Relaxed structures: R-3m NaScO2(10-14) on R3m InGaZnO4(11-20)

5 cells of NaScO2(10-14) on 2 of InGaZnO4(11-20), with [04-4-1] along [1-10-1]; the film is strained by +0.9% and −4.6% in the plane and +1.4% along its normal. The learned potential PET-MAD placed the film on the substrate, for up to three pairs of terminations. DFT then relaxed up to 6 Å on each side of the interface, with the rest of the substrate held and the rest of the film rigid, and the same atoms of each slab alone.

The interface (22 Ga, 22 In, 40 Na, 168 O, 40 Sc and 22 Zn atoms), relaxed in r2SCAN+rVV10:
314
Lattice="1.911 8.5737 0 -11.4659 0 0 0 0 48" pbc="T T F"
O -7.577 4.18 6.502
O -1.844 4.18 6.502
O -7.63 7.833 6.532
O -1.897 7.833 6.532
O -5.42 2.14 6.612
O 0.313 2.14 6.612
O -9.683 5.733 6.645
O -3.95 5.733 6.645
In -9.531 3.436 6.759
In -3.798 3.436 6.759
Ga -7.837 6.018 6.773
Ga -2.104 6.018 6.773
Zn -11.1 0.28 6.871
Zn -5.367 0.28 6.871
O -4.706 8.067 8.14
O 1.027 8.067 8.14
O -8.553 2 8.172
O -2.82 2 8.172
In -6.665 3.05 8.173
In -0.932 3.05 8.173
Zn -6.638 8.566 8.154
Zn -0.905 8.566 8.154
O -6.696 6.097 8.317
Ga -4.809 6.088 8.254
O -0.963 6.097 8.317
Ga 0.924 6.088 8.254
O -4.853 4.138 8.486
O 0.88 4.138 8.486
O -5.755 1.94 9.902
O -0.022 1.94 9.902
In -9.554 2.963 9.929
In -3.821 2.963 9.929
O -7.678 4.095 9.896
O -1.945 4.095 9.896
Ga -7.65 6.053 9.933
Ga -1.917 6.053 9.933
O -9.55 6.177 9.911
O -3.817 6.177 9.911
O -7.597 8.072 9.866
O -1.864 8.072 9.866
Zn -9.534 8.552 9.922
Zn -3.801 8.552 9.922
Zn -8.599 0.006 11.559
Zn -2.867 0.006 11.559
O -8.599 1.974 11.559
O -2.867 1.974 11.559
In -6.688 3.033 11.559
In -0.956 3.033 11.559
O -10.51 4.107 11.559
O -4.777 4.107 11.559
O -6.688 6.074 11.559
Ga -4.777 6.055 11.559
O -0.956 6.074 11.559
Ga 0.956 6.055 11.559
O -4.777 8.024 11.559
O 0.956 8.024 11.559
Zn -5.733 0.006 13.214
Zn 0 0.006 13.214
O -5.733 1.974 13.214
O 0 1.974 13.214
In -9.555 3.033 13.214
In -3.822 3.033 13.214
O -7.644 4.107 13.214
O -1.911 4.107 13.214
O -9.555 6.074 13.214
Ga -7.644 6.055 13.214
O -3.822 6.074 13.214
Ga -1.911 6.055 13.214
O -7.644 8.024 13.214
O -1.911 8.024 13.214
Zn -8.599 0.006 14.868
Zn -2.867 0.006 14.868
O -8.599 1.974 14.868
O -2.867 1.974 14.868
In -6.688 3.033 14.868
In -0.956 3.033 14.868
O -10.51 4.107 14.868
O -4.777 4.107 14.868
O -6.688 6.074 14.868
Ga -4.777 6.055 14.868
O -0.956 6.074 14.868
Ga 0.956 6.055 14.868
O -4.777 8.024 14.868
O 0.956 8.024 14.868
Zn -5.733 0.006 16.523
Zn 0 0.006 16.523
O -5.733 1.974 16.523
O 0 1.974 16.523
In -9.555 3.033 16.523
In -3.822 3.033 16.523
O -7.644 4.107 16.523
O -1.911 4.107 16.523
O -9.555 6.074 16.523
Ga -7.644 6.055 16.523
O -3.822 6.074 16.523
Ga -1.911 6.055 16.523
O -7.644 8.024 16.523
O -1.911 8.024 16.523
Zn -8.599 0.006 18.178
Zn -2.867 0.006 18.178
O -8.599 1.974 18.178
O -2.867 1.974 18.178
In -6.688 3.033 18.178
In -0.956 3.033 18.178
O -10.51 4.107 18.178
O -4.777 4.107 18.178
O -6.688 6.074 18.178
Ga -4.777 6.055 18.178
O -0.956 6.074 18.178
Ga 0.956 6.055 18.178
O -4.777 8.024 18.178
O 0.956 8.024 18.178
Zn -11.419 0.01 19.803
Zn -5.734 0.03 19.786
O 0.013 1.967 19.804
In -9.53 2.999 19.831
In -3.824 3.027 19.809
O -1.93 4.112 19.818
O -9.532 6.043 19.814
Ga -1.929 6.064 19.808
O -3.828 6.178 19.808
O -1.906 8.067 19.828
O -5.737 1.984 19.883
O -7.633 4.079 19.864
Ga -7.623 6.025 19.851
O -7.611 8.003 19.855
O -4.88 4.231 21.297
Zn -2.749 0.153 21.37
O -0.92 6.032 21.38
Ga 0.926 5.977 21.415
O 0.974 7.997 21.413
O -8.501 1.851 21.503
O -2.857 2.126 21.532
In -0.9 3.025 21.517
O -10.44 4.011 21.484
O -6.733 6.084 21.549
Ga -4.792 6.188 21.47
In -6.676 3.082 21.59
O -4.744 8.143 21.568
Zn -6.737 8.448 21.598
Zn -5.297 0.412 22.68
In -3.714 3.707 22.946
O -3.654 5.982 22.909
O 0.055 1.812 23.006
O -1.758 8.108 22.987
In -9.571 2.712 23.108
Ga -1.783 6.218 23.052
Zn 1.792 8.453 23.11
O -5.33 2.244 23.215
O -7.853 4.026 23.179
O -1.676 4.194 23.179
Ga -8.015 5.874 23.162
O -9.892 6.02 23.151
O -7.739 7.753 23.218
O -1.135 6.241 24.896
Na -2.758 0.064 24.995
O -9.084 1.449 24.983
O -3.831 4.419 25.093
O 1.533 8.114 25.109
Sc 0.981 6.083 25.171
Na -3.59 6.859 25.152
Na -0.057 1.782 25.298
Sc -1.672 4.182 25.273
Na -6.037 5.171 25.334
O -8.263 5.884 25.339
Sc -7.761 7.963 25.293
Sc -7.071 1.063 25.527
Sc -4.536 2.548 25.505
Na -8.557 3.64 25.537
O 0.482 4.028 25.475
O -5.055 0.54 25.604
O -2.33 2.243 25.564
O -5.745 7.582 25.569
O -6.468 2.945 25.674
O 1.029 6.046 27.317
O -1.654 4.304 27.39
O -7.808 7.796 27.437
Na -1.304 6.573 27.528
Na 1.347 8.304 27.541
O -7.064 0.881 27.569
Sc -2.244 2.249 27.628
O -4.331 2.55 27.568
Sc 0.447 4.021 27.583
Na -3.959 4.835 27.637
Sc -8.35 5.782 27.618
Sc -4.912 0.514 27.693
Na -9.333 1.473 27.71
Sc -5.696 7.439 27.651
O -2.832 0.232 27.841
O -0.133 1.992 27.803
Na -6.614 3.148 27.837
O -8.928 3.75 27.82
O -6.275 5.439 27.817
O -3.603 7.092 27.828
O 0.463 3.985 29.743
O -8.339 5.709 29.735
O -4.898 0.523 29.804
O -2.204 2.252 29.776
O -5.665 7.395 29.795
Sc -2.783 0.225 29.949
Sc -0.119 1.954 29.931
Sc -8.917 3.68 29.938
Na -1.828 4.521 29.909
Sc -6.231 5.39 29.948
Na 0.83 6.246 29.911
Na -7.961 7.961 29.933
Na -7.19 1.077 29.969
Na -4.492 2.791 29.959
Sc -3.555 7.079 29.955
O -9.489 1.641 30.102
O -6.813 3.356 30.102
O -4.138 5.07 30.102
O -1.462 6.785 30.102
O 1.213 8.5 30.102
O -2.742 0.188 32.08
O -0.067 1.903 32.08
O -8.857 3.617 32.08
O -6.182 5.332 32.08
O -3.507 7.047 32.08
Na -5.038 0.732 32.236
Sc -9.433 1.589 32.236
Na -2.363 2.447 32.236
Sc -6.758 3.304 32.236
Na 0.312 4.162 32.236
Sc -4.082 5.019 32.236
Na -8.478 5.876 32.236
Sc -1.407 6.733 32.236
Na -5.803 7.591 32.236
Sc 1.268 8.448 32.236
O -7.334 1.277 32.393
O -4.659 2.992 32.393
O -1.984 4.707 32.393
O 0.692 6.421 32.393
O -8.099 8.136 32.393
O -9.379 1.539 34.37
O -6.703 3.253 34.37
O -4.028 4.968 34.37
O -1.353 6.683 34.37
O 1.323 8.398 34.37
Na -2.884 0.368 34.527
Sc -7.279 1.225 34.526
Na -0.209 2.083 34.527
Sc -4.604 2.94 34.526
Na -8.999 3.798 34.527
Sc -1.928 4.655 34.526
Na -6.324 5.513 34.527
Sc 0.747 6.37 34.526
Na -3.648 7.227 34.527
Sc -8.043 8.084 34.526
O -5.18 0.913 34.683
O -2.505 2.628 34.683
O 0.171 4.343 34.683
O -8.62 6.058 34.683
O -5.944 7.772 34.683
O -7.224 1.175 36.661
O -4.549 2.89 36.661
O -1.874 4.604 36.661
O 0.802 6.319 36.661
O -7.989 8.034 36.661
Na -0.73 0.004 36.817
Sc -5.125 0.862 36.817
Na -9.521 1.719 36.817
Sc -2.45 2.576 36.817
Na -6.845 3.434 36.817
Sc 0.226 4.291 36.817
Na -4.17 5.149 36.817
Sc -8.565 6.006 36.817
Na -1.494 6.864 36.817
Sc -5.889 7.721 36.817
O -3.026 0.55 36.974
O -0.35 2.264 36.974
O -9.141 3.979 36.974
O -6.466 5.694 36.974
O -3.79 7.409 36.974
O -5.081 0.805 38.928
O -2.406 2.519 38.928
O 0.269 4.234 38.928
O -8.521 5.949 38.928
O -5.846 7.664 38.928
Sc -3.002 0.525 39.116
Na -7.372 1.347 39.081
Sc -0.327 2.239 39.116
Na -4.697 3.062 39.081
Sc -9.118 3.954 39.116
Na -2.021 4.777 39.081
Sc -6.442 5.669 39.116
Na 0.654 6.491 39.081
Sc -3.767 7.384 39.116
Na -8.136 8.206 39.081
O -0.881 0.189 39.24
O -9.671 1.903 39.24
O -6.996 3.618 39.24
O -4.32 5.333 39.24
O -1.645 7.047 39.24
O -2.921 0.417 41.219
O -0.246 2.131 41.219
O -9.036 3.846 41.219
O -6.361 5.561 41.219
O -3.686 7.276 41.219
Sc -0.788 0.057 41.266
Sc -9.579 1.772 41.266
Sc -6.904 3.486 41.266
Sc -4.228 5.201 41.266
Sc -1.553 6.916 41.266
Na -5.227 0.987 41.533
O -7.551 1.566 41.487
Na -2.552 2.702 41.533
O -4.876 3.281 41.487
Na 0.124 4.416 41.533
O -2.201 4.995 41.487
Na -8.667 6.131 41.533
O 0.475 6.71 41.487
Na -5.991 7.846 41.533
O -8.316 8.425 41.487

The strained slab of R-3m NaScO2(10-14) alone (40 Na, 80 O and 40 Sc atoms), relaxed in r2SCAN+rVV10:
160
Lattice="1.911 8.5737 0 -11.4659 0 0 0 0 30.24" pbc="T T F"
Na -2.669 0.087 6.961
O -9.139 1.221 6.997
Na 0.006 1.802 6.96
O -6.464 2.936 6.997
Na -8.785 3.517 6.963
O -3.788 4.65 6.997
Na -6.11 5.231 6.963
O -1.113 6.365 6.997
Na -3.435 6.945 6.962
O 1.562 8.08 6.997
Sc -7.109 1.012 7.225
Sc -4.434 2.726 7.225
Sc -1.758 4.441 7.225
Sc 0.917 6.156 7.225
Sc -7.873 7.87 7.225
O -4.974 0.654 7.272
O -2.299 2.368 7.272
O 0.377 4.083 7.272
O -8.414 5.798 7.272
O -5.739 7.513 7.272
O -7.022 0.889 9.25
O -4.347 2.604 9.249
O -1.672 4.318 9.25
O 1.004 6.033 9.25
O -7.787 7.748 9.25
Sc -4.898 0.547 9.373
Na -9.321 1.444 9.417
Sc -2.222 2.261 9.373
Na -6.645 3.159 9.417
Sc 0.453 3.977 9.374
Na -3.969 4.874 9.417
Sc -8.338 5.691 9.374
Na -1.295 6.589 9.418
Sc -5.662 7.406 9.374
Na 1.382 8.304 9.417
O -2.817 0.269 9.565
O -0.142 1.984 9.565
O -8.933 3.698 9.565
O -6.257 5.413 9.565
O -3.582 7.128 9.565
O -4.879 0.528 11.518
O -2.204 2.243 11.518
O 0.472 3.958 11.518
O -8.319 5.673 11.518
O -5.644 7.387 11.518
Sc -2.782 0.226 11.692
Na -7.173 1.076 11.679
Sc -0.107 1.941 11.692
Na -4.498 2.791 11.679
Sc -8.897 3.655 11.692
Na -1.823 4.505 11.679
Sc -6.222 5.37 11.692
Na 0.853 6.22 11.679
Sc -3.546 7.085 11.692
Na -7.938 7.935 11.679
O -9.475 1.628 11.841
O -6.8 3.343 11.841
O -4.124 5.057 11.841
O -1.449 6.772 11.841
O 1.226 8.487 11.841
O -2.729 0.175 13.819
O -0.054 1.889 13.819
O -8.844 3.604 13.819
O -6.169 5.319 13.819
O -3.493 7.034 13.819
Na -5.025 0.719 13.976
Sc -9.42 1.576 13.975
Na -2.35 2.434 13.976
Sc -6.744 3.291 13.975
Na 0.326 4.148 13.976
Sc -4.069 5.005 13.975
Na -8.465 5.863 13.976
Sc -1.394 6.72 13.975
Na -5.789 7.578 13.976
Sc 1.282 8.435 13.975
O -7.321 1.264 14.132
O -4.646 2.979 14.132
O -1.97 4.694 14.132
O 0.705 6.408 14.132
O -8.085 8.123 14.132
O -9.365 1.526 16.11
O -6.69 3.24 16.11
O -4.014 4.955 16.11
O -1.339 6.67 16.11
O 1.336 8.385 16.11
Na -2.871 0.355 16.266
Sc -7.266 1.212 16.266
Na -0.195 2.07 16.266
Sc -4.59 2.927 16.266
Na -8.986 3.785 16.266
Sc -1.915 4.642 16.266
Na -6.311 5.499 16.266
Sc 0.76 6.356 16.266
Na -3.635 7.214 16.266
Sc -8.03 8.071 16.266
O -5.167 0.9 16.423
O -2.491 2.615 16.423
O 0.184 4.33 16.423
O -8.607 6.045 16.423
O -5.931 7.759 16.423
O -7.211 1.162 18.401
O -4.536 2.877 18.401
O -1.86 4.591 18.401
O 0.815 6.306 18.401
O -7.976 8.021 18.401
Sc -5.111 0.849 18.557
Na -9.507 1.706 18.557
Sc -2.436 2.563 18.557
Na -6.832 3.421 18.557
Sc 0.239 4.278 18.557
Na -4.156 5.136 18.557
Sc -8.551 5.993 18.557
Na -1.481 6.85 18.557
Sc -5.876 7.707 18.557
Na 1.194 8.565 18.557
O -3.012 0.537 18.714
O -0.337 2.251 18.714
O -9.128 3.966 18.714
O -6.452 5.681 18.714
O -3.777 7.396 18.714
O -5.068 0.791 20.668
O -2.393 2.506 20.668
O 0.283 4.221 20.668
O -8.508 5.936 20.668
O -5.832 7.651 20.668
Na -7.359 1.334 20.82
Na -4.683 3.049 20.82
Na -2.008 4.763 20.82
Na 0.668 6.478 20.82
Na -8.123 8.193 20.82
Sc -2.989 0.511 20.856
Sc -0.314 2.226 20.856
Sc -9.104 3.941 20.856
Sc -6.429 5.656 20.856
Sc -3.753 7.37 20.856
O -0.867 0.175 20.98
O -9.658 1.89 20.98
O -6.982 3.605 20.98
O -4.307 5.32 20.98
O -1.632 7.034 20.98
Sc -0.775 0.044 23.006
O -2.908 0.404 22.959
Sc -9.566 1.758 23.006
O -0.232 2.118 22.959
Sc -6.89 3.473 23.006
O -9.023 3.833 22.959
Sc -4.215 5.188 23.006
O -6.348 5.548 22.959
Sc -1.539 6.903 23.006
O -3.672 7.263 22.959
O -7.538 1.553 23.227
O -4.863 3.267 23.227
O -2.187 4.982 23.227
O 0.488 6.697 23.227
O -8.303 8.412 23.227
Na -5.214 0.974 23.273
Na -2.538 2.689 23.273
Na 0.137 4.403 23.273
Na -8.653 6.118 23.273
Na -5.978 7.833 23.273
